Relaxed structures from a DFT study of TaF5 adsorbed on α-cristobalite SiO2(101) with 4.9 single silanols per nm²

They can include metastable forms and reference structures, such as a clean host or a free molecule. Learned potentials proposed many of the starting structures, and made any amorphous part.

A slab (F5H16O64Si32Ta), relaxed in r2SCAN+rVV10 with the first 40 atoms held:
118
Lattice="12.8567 0 0 -2.0524 12.6918 0 0 0 29" pbc="T T F"
H 7.08 2.814 5
H 3.353 5.987 5
H -0.375 9.16 5
H 8.755 12.333 5
H 1.73 0.184 5.474
H 10.859 3.357 5.474
H 7.132 6.53 5.474
H 3.405 9.703 5.474
O 5.86 1.102 6.332
O 2.133 4.275 6.332
O 11.262 7.448 6.332
O 7.535 10.621 6.332
Si 6.589 2.542 6.355
Si 2.862 5.715 6.355
Si -0.866 8.888 6.355
Si 8.264 12.061 6.355
Si 2.254 0.294 6.843
O 9.267 0.518 6.773
Si 11.383 3.467 6.843
O 5.539 3.691 6.773
Si 7.656 6.64 6.843
O 1.812 6.864 6.773
Si 3.929 9.813 6.843
O 10.941 10.037 6.773
O 0 2.816 6.898
O 9.129 5.989 6.898
O 5.402 9.162 6.898
O 1.675 12.335 6.898
Si 5.232 0.017 7.345
O 2.383 1.84 7.29
Si 1.505 3.19 7.345
O 11.512 5.013 7.29
Si 10.634 6.363 7.345
O 7.785 8.186 7.29
Si 6.907 9.536 7.345
O 4.058 11.358 7.29
O 7.806 2.577 7.414
O 4.078 5.75 7.414
O 0.351 8.923 7.414
O 9.48 12.096 7.414
Si 10.774 11.236 7.849
Si 9.107 1.719 7.853
O 10.408 2.675 7.865
Si 5.379 4.895 7.857
O 6.682 5.848 7.862
Si 1.649 8.066 7.854
O 2.954 9.019 7.864
O -0.775 12.186 7.865
O 5.241 0.625 8.842
O 1.532 3.814 8.832
O 10.661 7.003 8.823
O 6.96 10.186 8.816
O 10.517 10.649 9.329
O 8.925 1.145 9.355
O 5.198 4.365 9.373
O 1.45 7.506 9.356
O 9.252 5.293 10.23
O 5.514 8.463 10.169
Si 6.294 9.88 10.241
Si 4.577 0.379 10.294
O 0.114 2.119 10.253
Si 0.881 3.546 10.283
Si 10.007 6.727 10.267
O 1.715 11.673 10.277
O -0.148 4.745 10.625
O 8.963 7.907 10.617
O 5.239 11.061 10.581
O 3.615 1.616 10.658
Si 11.046 10.809 10.849
Si 9.422 1.333 10.887
Si 5.678 4.554 10.912
Si 1.931 7.696 10.892
O -0.346 10.153 10.966
O 10.891 0.725 11.121
O 7.153 3.945 11.133
O 3.418 7.102 11.093
O -1.657 12.366 11.249
O 9.504 2.887 11.303
O 5.784 6.113 11.348
Si 4.953 7.494 11.349
O 2.039 9.252 11.317
O 5.771 0.352 11.399
Si 12.448 1.067 11.38
O 2.038 3.573 11.411
Si 8.705 4.287 11.386
O 11.174 6.756 11.385
O 7.429 9.909 11.385
Si 1.151 10.606 11.37
Si 5.059 12.217 11.682
O 8.371 0.507 11.814
Si 3.375 2.747 11.8
Si -0.372 5.885 11.756
O 0.908 6.871 11.834
Si 8.745 9.037 11.76
O 10.018 10.03 11.827
O 4.638 3.757 11.851
O -0.184 1.725 12.85
O 8.932 4.995 12.835
O 5.13 8.327 12.754
O 1.207 11.317 12.813
H 4.923 10.399 13.022
O 4.856 11.372 13.121
H 0.699 1.629 13.229
O 3.053 2.083 13.239
H 9.826 4.93 13.198
O -0.737 5.195 13.183
H 5.968 8.206 13.222
O 8.387 8.335 13.18
H 8.736 7.452 13.346
H -0.291 4.376 13.419
H 3.702 1.483 13.63
H 1.682 10.929 13.559
F 5.252 0.514 14.341
F 2.901 10.672 14.863
F 7.793 0.411 15.02
Ta 4.31 11.919 15.2
F 5.437 10.464 15.537
F 3.857 12.312 16.939

A slab (F5H16O64Si32Ta), relaxed in r2SCAN+rVV10 with the first 40 atoms held:
118
Lattice="12.8567 0 0 -2.0524 12.6918 0 0 0 29" pbc="T T F"
H 7.08 2.814 5
H 3.353 5.987 5
H -0.375 9.16 5
H 8.755 12.333 5
H 1.73 0.184 5.474
H 10.859 3.357 5.474
H 7.132 6.53 5.474
H 3.405 9.703 5.474
O 5.86 1.102 6.332
O 2.133 4.275 6.332
O 11.262 7.448 6.332
O 7.535 10.621 6.332
Si 6.589 2.542 6.355
Si 2.862 5.715 6.355
Si -0.866 8.888 6.355
Si 8.264 12.061 6.355
Si 2.254 0.294 6.843
O 9.267 0.518 6.773
Si 11.383 3.467 6.843
O 5.539 3.691 6.773
Si 7.656 6.64 6.843
O 1.812 6.864 6.773
Si 3.929 9.813 6.843
O 10.941 10.037 6.773
O 0 2.816 6.898
O 9.129 5.989 6.898
O 5.402 9.162 6.898
O 1.675 12.335 6.898
Si 5.232 0.017 7.345
O 2.383 1.84 7.29
Si 1.505 3.19 7.345
O 11.512 5.013 7.29
Si 10.634 6.363 7.345
O 7.785 8.186 7.29
Si 6.907 9.536 7.345
O 4.058 11.358 7.29
O 7.806 2.577 7.414
O 4.078 5.75 7.414
O 0.351 8.923 7.414
O 9.48 12.096 7.414
Si 9.099 1.716 7.849
O 10.407 2.667 7.866
Si 5.38 4.892 7.853
O 6.68 5.848 7.864
Si 1.652 8.069 7.857
O 2.955 9.021 7.862
Si 10.778 11.239 7.854
O -0.773 12.192 7.864
O 5.285 0.667 8.816
O 1.513 3.798 8.843
O 10.661 6.987 8.833
O 6.933 10.176 8.823
O 8.842 1.13 9.329
O 5.196 4.319 9.355
O 1.47 7.539 9.373
O 10.579 10.678 9.355
Si 4.617 0.363 10.24
O 5.522 8.468 10.23
O 1.784 11.638 10.168
O 0.037 2.156 10.278
Si 0.848 3.553 10.294
O 9.241 5.293 10.251
Si 10.009 6.72 10.282
Si 6.278 9.9 10.267
O 3.563 1.545 10.578
O 8.981 7.919 10.623
O 5.235 11.082 10.617
O -0.113 4.792 10.656
Si 9.369 1.292 10.849
Si 5.693 4.507 10.887
Si 1.949 7.729 10.912
Si 11.059 10.869 10.891
O 10.834 0.635 10.969
O 7.162 3.899 11.122
O 3.424 7.12 11.135
O -0.311 10.275 11.093
O 9.523 2.849 11.249
O 5.774 6.061 11.303
O 2.056 9.288 11.347
Si 1.225 10.668 11.349
O -1.689 12.425 11.314
O 5.752 0.39 11.385
Si 12.332 1.087 11.371
O 2.041 3.526 11.4
Si 8.719 4.242 11.38
O 11.165 6.744 11.412
Si 4.976 7.461 11.386
O 7.445 9.929 11.385
Si 3.383 2.699 11.681
O 8.34 0.513 11.827
O 4.642 3.681 11.814
Si -0.354 5.92 11.8
Si 8.757 9.059 11.755
O 10.036 10.046 11.834
Si 5.016 12.211 11.76
O 0.907 6.933 11.85
O 12.39 1.795 12.815
O 8.944 4.901 12.849
O 5.204 8.17 12.835
O 1.401 11.502 12.753
H 3.252 0.879 13.02
O 3.179 1.852 13.118
H 9.827 4.805 13.228
O -0.672 5.255 13.239
H 6.098 8.105 13.198
O 8.392 8.367 13.182
H 2.239 11.381 13.222
O 4.658 11.508 13.179
H 5.005 10.625 13.344
H 8.835 7.545 13.414
H 0.014 1.404 13.557
H -0.019 4.657 13.628
F 1.527 3.682 14.341
F 1.221 1.148 14.861
F 4.066 3.575 15.025
Ta 2.634 2.393 15.199
F 3.758 0.934 15.527
F 2.181 2.78 16.94

A slab (F5H16O64Si32Ta), relaxed in r2SCAN+rVV10 with the first 40 atoms held:
118
Lattice="12.8567 0 0 -2.0524 12.6918 0 0 0 29" pbc="T T F"
H 7.08 2.814 5
H 3.353 5.987 5
H -0.375 9.16 5
H 8.755 12.333 5
H 1.73 0.184 5.474
H 10.859 3.357 5.474
H 7.132 6.53 5.474
H 3.405 9.703 5.474
O 5.86 1.102 6.332
O 2.133 4.275 6.332
O 11.262 7.448 6.332
O 7.535 10.621 6.332
Si 6.589 2.542 6.355
Si 2.862 5.715 6.355
Si -0.866 8.888 6.355
Si 8.264 12.061 6.355
Si 2.254 0.294 6.843
O 9.267 0.518 6.773
Si 11.383 3.467 6.843
O 5.539 3.691 6.773
Si 7.656 6.64 6.843
O 1.812 6.864 6.773
Si 3.929 9.813 6.843
O 10.941 10.037 6.773
O 0 2.816 6.898
O 9.129 5.989 6.898
O 5.402 9.162 6.898
O 1.675 12.335 6.898
Si 5.232 0.017 7.345
O 2.383 1.84 7.29
Si 1.505 3.19 7.345
O 11.512 5.013 7.29
Si 10.634 6.363 7.345
O 7.785 8.186 7.29
Si 6.907 9.536 7.345
O 4.058 11.358 7.29
O 7.806 2.577 7.414
O 4.078 5.75 7.414
O 0.351 8.923 7.414
O 9.48 12.096 7.414
Si 5.378 4.889 7.847
Si 9.107 1.72 7.851
O 10.407 2.678 7.862
O 6.675 5.852 7.864
Si 1.653 8.063 7.854
O 2.953 9.022 7.863
Si 10.777 11.236 7.854
O -0.775 12.189 7.864
O 5.246 0.653 8.825
O 1.518 3.836 8.824
O 10.661 7.021 8.816
O 6.887 10.202 8.816
O 5.195 4.286 9.334
O 10.557 10.662 9.35
O 8.936 1.148 9.351
O 1.509 7.466 9.351
O 9.167 5.395 10.225
Si 4.573 0.467 10.277
O 0.081 2.196 10.276
Si 0.856 3.617 10.276
Si 9.975 6.796 10.252
O 5.448 8.609 10.31
Si 6.237 10.032 10.276
O 1.69 11.77 10.293
O 3.581 1.708 10.572
O -0.156 4.836 10.601
O 8.963 8.017 10.566
O 5.242 11.238 10.644
Si 9.414 1.401 10.88
Si 5.677 4.525 10.86
Si 1.937 7.734 10.892
Si 11.057 10.87 10.879
O 7.146 3.932 11.134
O 5.799 6.116 11.141
O -0.332 10.246 11.078
O 10.873 0.775 11.152
O 9.55 2.977 11.206
O 3.413 7.145 11.228
O 2.057 9.309 11.186
O -1.675 12.436 11.244
Si 4.971 7.47 11.341
O 5.735 0.51 11.397
Si 12.424 1.133 11.397
O 2.019 3.661 11.401
Si 8.692 4.332 11.361
O 11.128 6.811 11.385
O 7.432 10.039 11.363
Si 1.2 10.664 11.376
Si 3.345 2.801 11.746
Si -0.397 5.962 11.744
Si 8.721 9.133 11.713
O 8.343 0.673 11.839
O 4.616 3.802 11.837
O 0.869 6.967 11.83
Si 5.013 12.372 11.798
O 10.017 10.084 11.852
O 8.913 5.009 12.825
O -0.195 1.774 12.872
O 5.392 8.033 12.866
O 1.401 11.277 12.862
H 6.367 8.162 12.986
O 8.228 8.386 13.086
H 0.711 1.734 13.208
O 3.001 2.067 13.155
H 9.809 4.956 13.184
O -0.759 5.267 13.168
O 4.684 11.746 13.239
H 3.502 1.282 13.398
H -0.253 4.498 13.449
H 8.655 7.566 13.361
H 2.059 10.83 13.411
H 5.27 11.172 13.746
F 3.112 9.182 13.976
F 3.562 6.595 14.229
Ta 4.429 8.13 14.856
F 5.507 9.7 14.914
F 5.944 7.141 15.342
F 3.683 8.237 16.536

A slab (F5H16O64Si32Ta), relaxed in r2SCAN+rVV10 with the first 40 atoms held:
118
Lattice="12.8567 0 0 -2.0524 12.6918 0 0 0 29" pbc="T T F"
H 7.08 2.814 5
H 3.353 5.987 5
H -0.375 9.16 5
H 8.755 12.333 5
H 1.73 0.184 5.474
H 10.859 3.357 5.474
H 7.132 6.53 5.474
H 3.405 9.703 5.474
O 5.86 1.102 6.332
O 2.133 4.275 6.332
O 11.262 7.448 6.332
O 7.535 10.621 6.332
Si 6.589 2.542 6.355
Si 2.862 5.715 6.355
Si -0.866 8.888 6.355
Si 8.264 12.061 6.355
Si 2.254 0.294 6.843
O 9.267 0.518 6.773
Si 11.383 3.467 6.843
O 5.539 3.691 6.773
Si 7.656 6.64 6.843
O 1.812 6.864 6.773
Si 3.929 9.813 6.843
O 10.941 10.037 6.773
O 0 2.816 6.898
O 9.129 5.989 6.898
O 5.402 9.162 6.898
O 1.675 12.335 6.898
Si 5.232 0.017 7.345
O 2.383 1.84 7.29
Si 1.505 3.19 7.345
O 11.512 5.013 7.29
Si 10.634 6.363 7.345
O 7.785 8.186 7.29
Si 6.907 9.536 7.345
O 4.058 11.358 7.29
O 7.806 2.577 7.414
O 4.078 5.75 7.414
O 0.351 8.923 7.414
O 9.48 12.096 7.414
Si 1.644 8.062 7.848
Si 10.783 11.24 7.848
Si 9.106 1.721 7.858
O 10.409 2.674 7.863
Si 5.376 4.891 7.856
O 6.679 5.848 7.864
O 2.954 9.011 7.867
O -0.773 12.195 7.864
O 5.27 0.656 8.825
O 1.538 3.832 8.822
O 10.665 7.018 8.818
O 6.91 10.13 8.851
O 1.372 7.475 9.324
O 10.609 10.664 9.348
O 8.931 1.175 9.37
O 5.187 4.319 9.354
O 0.138 2.114 10.221
O 9.249 5.29 10.185
O 1.863 11.616 10.242
Si 4.637 0.374 10.279
Si 0.891 3.548 10.266
Si 10.025 6.707 10.256
Si 6.289 9.902 10.323
O 5.513 8.492 10.389
O 3.581 1.544 10.633
O -0.154 4.724 10.623
O 8.972 7.879 10.642
O 5.311 11.127 10.69
Si 1.935 7.616 10.834
Si 9.432 1.367 10.903
Si 5.674 4.502 10.89
O 3.396 6.941 10.894
Si -1.708 10.853 10.865
O 10.906 0.751 11.113
O 7.161 3.905 11.089
O -0.236 10.246 11.071
O 2.11 9.169 11.243
O 9.541 2.926 11.325
O 5.778 6.055 11.314
O -1.635 12.405 11.287
O 5.803 0.426 11.396
Si 12.455 1.102 11.374
O 2.06 3.571 11.382
Si 8.696 4.3 11.353
O 11.181 6.735 11.381
Si 4.863 7.39 11.398
O 7.505 9.918 11.408
Si 1.318 10.569 11.362
Si 8.838 9.078 11.702
Si 3.366 2.695 11.757
O 4.654 3.669 11.829
Si -0.366 5.86 11.761
O 0.916 6.842 11.826
O 10.13 10.011 11.805
Si 5.07 12.28 11.809
O 8.4 0.577 11.861
O -0.183 1.805 12.827
O 8.876 5.095 12.774
O 1.519 11.228 12.834
O 4.706 7.943 12.896
H 0.712 1.745 13.19
O 2.994 2.012 13.187
H 9.739 5 13.2
O -0.735 5.164 13.182
H 8.578 7.342 13.16
O 8.621 8.316 13.19
H 2.399 11.144 13.224
O 4.713 11.641 13.253
H 3.442 1.195 13.427
H -0.37 4.291 13.362
H 5.374 8.436 13.386
H 5.334 11.038 13.683
F 8.662 10.724 14.162
F 6.356 9.567 14.35
Ta 8.105 9.226 15.142
F 7.56 7.45 15.374
F 9.843 8.844 15.682
F 7.595 9.987 16.739

A slab (F5H16O64Si32Ta), relaxed in r2SCAN+rVV10 with the first 40 atoms held:
118
Lattice="12.8567 0 0 -2.0524 12.6918 0 0 0 29" pbc="T T F"
H 7.08 2.814 5
H 3.353 5.987 5
H -0.375 9.16 5
H 8.755 12.333 5
H 1.73 0.184 5.474
H 10.859 3.357 5.474
H 7.132 6.53 5.474
H 3.405 9.703 5.474
O 5.86 1.102 6.332
O 2.133 4.275 6.332
O 11.262 7.448 6.332
O 7.535 10.621 6.332
Si 6.589 2.542 6.355
Si 2.862 5.715 6.355
Si -0.866 8.888 6.355
Si 8.264 12.061 6.355
Si 2.254 0.294 6.843
O 9.267 0.518 6.773
Si 11.383 3.467 6.843
O 5.539 3.691 6.773
Si 7.656 6.64 6.843
O 1.812 6.864 6.773
Si 3.929 9.813 6.843
O 10.941 10.037 6.773
O 0 2.816 6.898
O 9.129 5.989 6.898
O 5.402 9.162 6.898
O 1.675 12.335 6.898
Si 5.232 0.017 7.345
O 2.383 1.84 7.29
Si 1.505 3.19 7.345
O 11.512 5.013 7.29
Si 10.634 6.363 7.345
O 7.785 8.186 7.29
Si 6.907 9.536 7.345
O 4.058 11.358 7.29
O 7.806 2.577 7.414
O 4.078 5.75 7.414
O 0.351 8.923 7.414
O 9.48 12.096 7.414
Si 5.374 4.893 7.849
Si 1.656 8.069 7.847
Si 9.104 1.71 7.852
O 10.4 2.678 7.866
O 6.684 5.84 7.867
O 2.955 9.025 7.862
Si 10.78 11.237 7.853
O -0.776 12.195 7.86
O 5.291 0.69 8.805
O 1.504 3.835 8.832
O 6.944 10.217 8.801
O 10.604 6.951 8.85
O 8.923 1.058 9.319
O 10.615 10.642 9.345
O 5.131 4.345 9.35
O 1.508 7.515 9.359
Si 4.606 0.461 10.238
O 5.621 8.491 10.229
Si 6.302 9.96 10.249
O 1.717 11.771 10.185
O 0.006 2.298 10.323
Si 0.885 3.654 10.313
Si 10.029 6.831 10.353
O 9.194 5.451 10.529
O 3.618 1.689 10.563
O 5.204 11.096 10.583
O -0.008 4.941 10.707
O 9.054 8.074 10.672
Si 9.388 1.276 10.856
Si 5.648 4.53 10.87
Si 2.048 7.817 10.858
Si -1.746 10.931 10.864
O 7.11 3.88 11.028
O 10.876 0.728 11.124
O 3.504 7.188 11.125
O -0.28 10.305 11.134
O -1.609 12.515 11.125
O 9.418 2.851 11.157
O 2.159 9.391 11.175
O 5.825 6.078 11.294
Si 1.261 10.723 11.337
O 5.756 0.435 11.374
Si 12.412 1.152 11.388
O 2.067 3.621 11.413
Si 8.64 4.219 11.407
O 11.285 6.926 11.371
Si 5.062 7.498 11.385
O 7.468 10.072 11.357
Si 4.998 12.225 11.731
O 8.352 0.486 11.816
Si 3.376 2.748 11.762
Si -0.252 6.107 11.784
Si 8.782 9.228 11.786
O 4.636 3.762 11.871
O 1.011 7.108 11.872
O 10.06 10.216 11.865
F 10.83 4.483 12.389
O 5.304 8.191 12.838
O 1.507 11.407 12.797
O -0.235 1.684 12.898
O 8.604 4.621 13.038
H 6.224 8.222 13.147
H 2.415 11.358 13.131
O 4.607 11.517 13.144
H 3.352 1.063 13.245
H 0.668 1.75 13.228
O 3.059 1.977 13.155
O 8.358 8.586 13.211
O -0.335 5.616 13.393
H 5.021 10.674 13.358
H 7.767 4.581 13.511
H 8.974 7.961 13.628
H 0.299 6.034 13.987
F 10.135 6.715 13.957
Ta 10.527 4.856 14.279
F 10.505 3.002 14.454
F 9.103 4.943 15.491
F 11.724 5.067 15.691
